Relaxed structures from a DFT study of P on N's site in GaN (P63mc)

They can include metastable forms and reference structures, such as a clean host or a free molecule. Learned potentials proposed many of the starting structures, and made any amorphous part.

A periodic cell (Ga78N77P, charge +1, net moment 1 μB), relaxed in HSE06:
156
Lattice="11.1438 -2.7574 5.1846 -1.592 -8.2721 10.3692 6.3679 -5.5148 -10.3692" pbc="T T T"
N 7.958 -6.436 -8.413
Ga 6.357 -7.355 -7.794
N 6.357 -7.355 -5.847
N 9.568 -7.365 -5.843
N 12.734 -7.344 -5.798
N 4.76 -4.602 -5.844
Ga 7.962 -6.466 -5.254
Ga 6.375 -9.18 -5.188
Ga 9.552 -9.194 -5.178
Ga 4.778 -6.433 -5.191
Ga 11.137 -6.43 -5.179
N 7.962 -6.483 -3.315
N 6.33 -3.651 -3.311
N 6.368 -9.194 -3.235
N 9.553 -9.2 -3.229
N 12.735 -9.19 -3.23
N 15.911 -9.196 -3.242
N 4.784 -6.429 -3.231
N 11.133 -6.431 -3.222
N 3.181 -3.675 -3.232
Ga 7.961 -4.6 -2.914
Ga 4.776 -10.104 -2.593
Ga 7.959 -10.112 -2.594
Ga 11.148 -10.116 -2.596
Ga 14.324 -10.112 -2.592
Ga 6.375 -7.356 -2.606
Ga 9.546 -7.364 -2.599
Ga 12.729 -7.353 -2.591
Ga 15.907 -7.361 -2.608
Ga 4.78 -4.589 -2.611
P 7.949 -4.612 -0.679
N 6.36 -12.87 -0.637
N 4.759 -10.129 -0.642
N 7.957 -10.115 -0.639
N 11.169 -10.134 -0.644
N 14.331 -10.106 -0.639
N 6.346 -7.405 -0.643
N 9.589 -7.431 -0.639
N 12.732 -7.351 -0.636
N 3.192 -7.346 -0.638
N 4.752 -4.587 -0.642
N 11.17 -4.595 -0.64
N 3.176 -1.833 -0.638
Ga 4.768 -11.958 0.008
Ga 11.155 -11.958 -0.004
Ga 7.947 -11.944 0
Ga 14.328 -11.939 0
Ga 9.582 -9.254 0
Ga 6.346 -9.238 -0.003
Ga 12.741 -9.193 -0.001
Ga 4.784 -6.436 0.01
Ga 11.14 -6.45 0.009
Ga 14.325 -6.438 -0.004
Ga 3.14 -3.669 0.002
Ga 1.584 -0.915 0.007
Ga 7.979 -6.697 0.106
Ga 6.159 -3.502 0.121
N 9.549 -14.7 1.949
N 11.149 -11.952 1.949
N 3.181 -9.188 1.948
N 6.363 -9.197 1.947
N 3.178 -3.681 1.95
N 4.769 -11.952 1.957
N 7.957 -11.947 1.953
N 14.33 -11.945 1.954
N 9.562 -9.203 1.953
N 12.739 -9.194 1.954
N 7.961 -6.484 2.021
N 1.592 -6.433 1.954
N 4.78 -6.433 1.961
N 11.139 -6.436 1.961
N 9.58 -3.657 2.018
N 6.331 -3.649 2.022
Ga 6.366 -12.868 2.583
Ga 9.556 -12.863 2.581
Ga 12.739 -12.859 2.594
Ga 4.77 -10.108 2.579
Ga 7.96 -10.105 2.58
Ga 11.152 -10.118 2.595
Ga 14.334 -10.106 2.592
Ga 3.181 -7.353 2.591
Ga 6.348 -7.374 2.627
Ga 9.571 -7.378 2.628
Ga 12.738 -7.359 2.587
Ga 1.586 -4.597 2.596
Ga 4.75 -4.607 2.627
Ga 7.95 -4.608 2.579
Ga 11.168 -4.614 2.628
Ga 3.188 -1.841 2.581
Ga 6.361 -1.804 2.635
N 6.369 -12.866 4.542
N 9.567 -12.873 4.529
N 12.737 -12.865 4.546
N 1.605 -10.114 4.543
N 4.776 -10.094 4.526
N 7.964 -10.092 4.528
N 11.148 -10.112 4.548
N 3.183 -7.35 4.545
N 12.724 -7.359 4.541
N 1.593 -4.592 4.546
N 7.953 -4.601 4.533
N 14.317 -15.624 4.567
N 6.36 -7.36 4.568
N 9.556 -7.358 4.567
N 4.772 -4.603 4.566
N 11.143 -4.602 4.564
Ga 4.747 -11.933 5.115
Ga 7.987 -11.931 5.116
Ga 12.73 -14.696 5.2
Ga 11.148 -11.949 5.183
Ga 14.325 -11.945 5.181
Ga 3.192 -9.184 5.183
Ga 6.369 -9.198 5.188
Ga 9.557 -9.195 5.19
Ga 12.738 -9.195 5.185
Ga 1.6 -6.427 5.186
Ga 4.772 -6.439 5.199
Ga 7.956 -6.436 5.185
Ga 11.139 -6.44 5.197
Ga 6.367 -3.677 5.186
Ga 9.54 -3.683 5.18
N 12.727 -14.702 7.145
N 7.998 -11.925 7.059
N 11.145 -11.948 7.14
N 3.18 -9.186 7.135
N 6.369 -9.201 7.145
N 9.555 -9.19 7.143
N 1.587 -6.435 7.137
N 4.776 -6.441 7.146
N 7.956 -6.435 7.138
N 11.144 -6.438 7.14
Ga 9.55 -12.863 7.758
Ga 12.738 -12.866 7.773
Ga 1.596 -10.111 7.776
Ga 4.77 -10.108 7.766
Ga 7.965 -10.111 7.763
Ga 11.146 -10.109 7.775
Ga -0.001 -7.35 7.781
Ga 6.369 -7.357 7.777
Ga 3.18 -7.348 7.775
Ga 9.549 -7.349 7.772
N 7.988 -10.057 9.73
N 11.148 -10.106 9.733
N 4.736 -10.033 9.728
N 6.378 -7.355 9.731
N 3.172 -7.323 9.727
N 9.558 -7.328 9.726
Ga 11.195 -11.938 10.376
Ga 6.365 -9.177 10.38
Ga 3.146 -9.135 10.369
Ga 9.589 -9.137 10.375
Ga 8.2 -11.783 10.501
N 11.144 -11.949 12.325
N 6.366 -9.191 12.332
N 9.551 -9.188 12.325
Ga 7.957 -10.077 13.002

A periodic cell (Ga78N77P), relaxed in HSE06:
156
Lattice="11.1438 -2.7574 5.1846 -1.592 -8.2721 10.3692 6.3679 -5.5148 -10.3692" pbc="T T T"
N 7.958 -6.433 -8.413
Ga 6.357 -7.353 -7.794
N 6.359 -7.351 -5.848
N 9.568 -7.361 -5.841
N 12.733 -7.343 -5.803
N 4.762 -4.604 -5.847
Ga 6.376 -9.176 -5.187
Ga 9.553 -9.19 -5.178
Ga 7.963 -6.458 -5.247
Ga 4.778 -6.432 -5.19
Ga 11.139 -6.428 -5.179
N 7.961 -6.479 -3.313
N 6.327 -3.654 -3.313
N 6.369 -9.191 -3.234
N 9.555 -9.196 -3.228
N 12.735 -9.189 -3.233
N 15.91 -9.196 -3.245
N 4.782 -6.429 -3.231
N 11.135 -6.428 -3.223
N 3.177 -3.674 -3.236
Ga 7.961 -4.594 -2.873
Ga 4.778 -10.105 -2.593
Ga 7.96 -10.109 -2.593
Ga 11.149 -10.114 -2.596
Ga 14.324 -10.112 -2.594
Ga 6.375 -7.352 -2.598
Ga 9.544 -7.355 -2.594
Ga 12.729 -7.351 -2.591
Ga 15.907 -7.361 -2.609
Ga 4.774 -4.588 -2.599
P 7.962 -4.594 -0.657
N 6.361 -12.867 -0.635
N 4.755 -10.133 -0.642
N 7.957 -10.115 -0.638
N 11.168 -10.134 -0.644
N 14.331 -10.109 -0.639
N 3.183 -7.351 -0.639
N 6.331 -7.42 -0.641
N 9.586 -7.424 -0.638
N 12.734 -7.353 -0.637
N 4.695 -4.588 -0.641
N 11.229 -4.587 -0.636
N 3.171 -1.832 -0.636
Ga 4.765 -11.959 0.005
Ga 11.156 -11.962 -0.005
Ga 7.95 -11.944 -0.001
Ga 14.33 -11.945 -0.001
Ga 6.341 -9.236 -0.003
Ga 9.58 -9.243 -0.001
Ga 12.741 -9.192 -0.002
Ga 4.777 -6.43 0.002
Ga 11.141 -6.432 0.002
Ga 14.326 -6.435 -0.006
Ga 3.124 -3.674 0
Ga 1.584 -0.915 0.005
Ga 7.959 -6.67 0.088
Ga 6.162 -3.56 0.088
N 9.547 -14.699 1.949
N 11.15 -11.952 1.948
N 3.184 -9.187 1.947
N 6.363 -9.198 1.948
N 4.77 -11.951 1.956
N 7.959 -11.946 1.952
N 14.33 -11.945 1.954
N 9.563 -9.202 1.952
N 12.739 -9.192 1.953
N 7.957 -6.483 2.017
N 1.594 -6.431 1.953
N 4.778 -6.432 1.959
N 11.138 -6.432 1.958
N 3.171 -3.679 1.953
N 6.324 -3.653 2.019
N 9.592 -3.654 2.02
Ga 6.367 -12.866 2.583
Ga 9.557 -12.864 2.58
Ga 12.74 -12.867 2.59
Ga 4.772 -10.108 2.581
Ga 7.961 -10.103 2.58
Ga 11.152 -10.118 2.593
Ga 14.333 -10.106 2.592
Ga 3.183 -7.351 2.59
Ga 6.349 -7.37 2.622
Ga 9.567 -7.371 2.62
Ga 12.732 -7.354 2.586
Ga 1.584 -4.595 2.597
Ga 4.751 -4.602 2.622
Ga 7.957 -4.597 2.559
Ga 11.168 -4.602 2.62
Ga 3.187 -1.84 2.581
Ga 6.361 -1.815 2.622
N 6.371 -12.863 4.539
N 9.568 -12.872 4.526
N 12.736 -12.866 4.543
N 1.628 -10.112 4.543
N 4.785 -10.096 4.526
N 7.966 -10.092 4.526
N 11.145 -10.113 4.546
N 12.702 -7.358 4.539
N 3.188 -7.349 4.546
N 1.595 -4.588 4.549
N 7.952 -4.6 4.528
N 14.317 -15.623 4.565
N 6.358 -7.36 4.567
N 9.549 -7.357 4.563
N 4.77 -4.602 4.567
N 11.144 -4.6 4.565
Ga 4.749 -11.935 5.122
Ga 7.988 -11.931 5.125
Ga 12.73 -14.698 5.194
Ga 11.148 -11.949 5.184
Ga 14.324 -11.946 5.179
Ga 3.202 -9.185 5.185
Ga 6.373 -9.199 5.19
Ga 9.557 -9.193 5.19
Ga 12.734 -9.193 5.183
Ga 1.604 -6.425 5.186
Ga 4.774 -6.437 5.199
Ga 7.953 -6.433 5.18
Ga 11.13 -6.438 5.194
Ga 6.368 -3.676 5.18
Ga 9.539 -3.683 5.172
N 12.727 -14.701 7.142
N 8.003 -11.925 7.059
N 11.152 -11.945 7.136
N 3.186 -9.185 7.137
N 6.372 -9.203 7.146
N 9.558 -9.188 7.141
N 1.594 -6.431 7.139
N 4.778 -6.44 7.147
N 7.956 -6.435 7.137
N 11.141 -6.435 7.14
Ga 9.555 -12.858 7.775
Ga 12.741 -12.864 7.776
Ga 1.599 -10.11 7.778
Ga 4.773 -10.115 7.774
Ga 7.971 -10.116 7.777
Ga 11.149 -10.108 7.778
Ga 6.371 -7.361 7.78
Ga 0.003 -7.349 7.779
Ga 3.183 -7.349 7.778
Ga 9.549 -7.35 7.775
N 11.161 -10.101 9.734
N 4.734 -10.046 9.731
N 8.011 -10.047 9.734
N 6.378 -7.362 9.733
N 3.173 -7.327 9.729
N 9.565 -7.324 9.728
Ga 11.206 -11.941 10.374
Ga 6.373 -9.2 10.373
Ga 3.153 -9.148 10.367
Ga 9.589 -9.144 10.373
Ga 8.169 -11.832 10.459
N 11.155 -11.945 12.328
N 6.368 -9.195 12.33
N 9.559 -9.183 12.327
Ga 7.966 -10.088 12.99
